Relaxed structures from a DFT study of these cases:
- the reaction [C6H5N]H* + Ru(EtCp)2 → [C6H5N]Ru(EtCp)* + EtCpH (Ru(EtCp)2 = bis(ethylcyclopentadienyl)ruthenium) at a full inhibitor layer of aniline (bound by aniline + OH* → C6H6N* + H2O; 2.7 per nm²) on amorphous TiO2 with 4.1 OH per nm²
- the reaction O-H* + Ru(EtCp)2 → O-Ru(EtCp)* + EtCpH (Ru(EtCp)2 = bis(ethylcyclopentadienyl)ruthenium) at a full inhibitor layer of aniline (bound by aniline + OH* → C6H6N* + H2O; 2.7 per nm²) on amorphous TiO2 with 4.1 OH per nm²
- bis(ethylcyclopentadienyl)ruthenium adsorbed on a full inhibitor layer of aniline (bound by aniline + OH* → C6H6N* + H2O; 2.7 per nm²) on amorphous TiO2 with 4.1 OH per nm²
- bis(ethylcyclopentadienyl)ruthenium adsorbed on a full inhibitor layer of aniline (bound by aniline + OH* → C6H6N* + H2O; 2.7 per nm²), less one molecule per cell, on amorphous TiO2 with 4.1 OH per nm²
- the reaction O-H* + Ru(EtCp)2 → O-Ru(EtCp)* + EtCpH (Ru(EtCp)2 = bis(ethylcyclopentadienyl)ruthenium) at a full inhibitor layer of aniline (bound by aniline + OH* → C6H6N* + H2O; 2.7 per nm²), less one molecule per cell, on amorphous TiO2 with 4.1 OH per nm²
- the reaction [C6H5N]H* + Ru(EtCp)2 → [C6H5N]Ru(EtCp)* + EtCpH (Ru(EtCp)2 = bis(ethylcyclopentadienyl)ruthenium) at a full inhibitor layer of aniline (bound by aniline + OH* → C6H6N* + H2O; 2.7 per nm²), less one molecule per cell, on amorphous TiO2 with 4.1 OH per nm²

They can include metastable forms and reference structures, such as a clean host or a free molecule. Learned potentials proposed many of the starting structures, and made any amorphous part.

A slab (C25H29N3O72RuTi36), relaxed in r2SCAN+rVV10 with the first 47 atoms held:
166
Lattice="13 0 0 -6.5 11.2583 0 0 0 32.5" pbc="T T F"
O 7.145 3.862 6
O -3.152 5.491 6.403
O 4.19 3.112 6.476
O 3.922 0.177 6.751
Ti 8.773 4.061 6.781
O -2.293 8.465 6.923
O 9.6 2.466 7.042
Ti 5.65 3.967 7.07
Ti -2.344 6.75 7.476
Ti 3.905 1.723 7.724
O 5.365 5.664 7.66
Ti -2.189 10.043 7.885
O -0.652 6.258 7.987
Ti 9.406 1.253 8.396
O 8.118 4.448 8.43
O 4.618 8.38 8.356
O 4.009 11.092 8.418
O 5.609 2.754 8.466
O 7.615 0.843 8.588
O 2.293 1.978 8.579
O -0.467 9.516 8.633
O -3.709 9.711 8.83
Ti 5.281 6.845 9.042
O 4.681 0.531 9.054
O -3.212 6.684 9.059
O 7.301 7.459 9.077
O 1.489 4.777 9.332
O 6.505 10.214 9.358
Ti 4.756 9.804 9.48
Ti 6.247 1.338 9.596
Ti 8.244 5.801 9.605
Ti 0.101 5.889 9.558
Ti -5.105 9.102 9.731
O 9.809 2.031 9.945
O 3.756 6.204 9.909
Ti 1.299 1.832 10.098
Ti 0.307 9.35 10.187
O 2.165 9.78 10.227
O -0.526 1.768 10.281
O 6.402 5.481 10.282
O 0.693 7.411 10.531
Ti 2.87 4.807 10.566
O -1.097 5.112 10.661
O 4.293 3.589 10.766
O 5.373 8.192 10.752
O -0.17 11.157 10.923
O 1.778 0.325 10.963
O 6.799 2.594 11.043
Ti 10.988 1.422 11.196
O 8.905 5.04 11.155
O 1.807 3.093 11.319
O 4.394 10.73 11.267
Ti 5.809 4.26 11.441
O -4.432 8.707 11.42
O -1.335 8.967 11.396
Ti -2.452 4.945 11.838
Ti 2.672 10.15 11.971
O 1.969 5.505 12.113
O 8.783 0.724 12.166
O 10.697 3.044 12.156
Ti 1.531 7.31 12.286
Ti -2.894 8.548 12.299
O 4.694 5.595 12.371
Ti 5.089 7.515 12.37
O 3.145 8.13 12.351
O -2.426 6.758 12.526
O 0.946 9.351 12.464
Ti 2.178 0.093 12.724
Ti 7.467 1.888 12.66
Ti -0.733 10.419 12.688
O -2.694 10.525 12.787
O 6.823 6.968 12.98
O 11.979 1.203 13.109
Ti 1.861 3.451 13.179
O 6.353 3.891 13.305
O 6.229 0.839 13.401
O 2.132 1.679 13.535
O 5.503 8.968 13.488
O -5.534 10.336 13.585
O -2.22 4.74 13.788
O 0.479 6.9 13.814
Ti -1.466 3.004 13.886
O 0.25 3.718 13.92
H 0.185 5.976 13.891
Ti 5.485 10.832 13.94
O -3.727 8.201 14.045
Ti 7.333 8.338 14.005
O 3.557 10.478 13.997
O 8.398 2.62 14.124
O 3.253 4.004 14.223
Ti 4.777 4.944 14.188
Ti -2.9 6.442 14.439
O -0.925 9.559 14.382
O 4.347 6.66 14.686
H 7.149 0.301 14.878
H 3.831 1.399 14.997
Ti 7.508 4.158 15.049
O 8.556 5.593 15.047
O 1.684 8.721 15.312
O 10.763 2.404 15.388
Ti -0.176 8.206 15.393
O 7.935 0.267 15.453
H 0.732 2.054 15.506
O -1.606 6.857 15.51
Ti 2.805 10.005 15.616
O 5.882 4.679 15.67
O 6.775 7.998 15.673
Ti 9.05 1.839 15.796
N 5.882 11.038 15.777
C 3.943 0.934 15.963
H -4.237 10.715 16.026
Ti 5.066 7.481 16.163
H 5.555 10.15 16.175
Ru -1.408 10.35 16.332
C 0.55 1.772 16.532
O 8.118 3.147 16.535
O 4.156 8.993 16.47
C -3.373 11.155 16.501
H 5.809 1.891 16.741
C -0.116 0.571 16.795
O 9.693 0.341 16.941
C 5.007 1.178 16.872
N -0.385 8.861 17.107
H 10.573 0.41 17.339
H 1.555 3.474 17.337
H -3.326 8.033 17.533
H -4.882 8.864 17.477
C 1.028 2.555 17.567
H 5.499 5.552 17.619
N 5.159 6.495 17.798
C -2.858 10.797 17.807
C 4.807 0.34 18.023
C 12.737 0.16 18.133
C -4.056 8.585 18.132
H -0.795 6.609 18.412
C 0.068 8.575 18.376
H 5.771 10.461 18.354
H 1.061 10.462 18.62
C -3.412 9.805 18.776
H 5.436 0.299 18.899
C 0.861 2.156 18.892
H -4.456 7.913 18.895
H 4.193 8.703 18.92
C -0.185 7.322 18.958
C 5.289 6.865 19.129
C 0.852 9.503 19.082
C 0.22 0.954 19.165
H -2.606 9.498 19.45
H -4.153 10.325 19.395
C 4.763 8.078 19.598
H 1.244 2.769 19.698
H 6.374 5.092 19.683
C 5.969 6.036 20.035
H 0.102 0.617 20.189
C 0.334 7.014 20.207
C 1.371 9.178 20.325
H 0.13 6.044 20.644
C 1.117 7.935 20.896
C 4.947 8.456 20.919
H 1.986 9.9 20.851
H 4.535 9.399 21.261
C 6.137 6.421 21.355
C 5.636 7.638 21.808
H 1.535 7.683 21.862
H 6.667 5.765 22.036
H 5.775 7.939 22.838
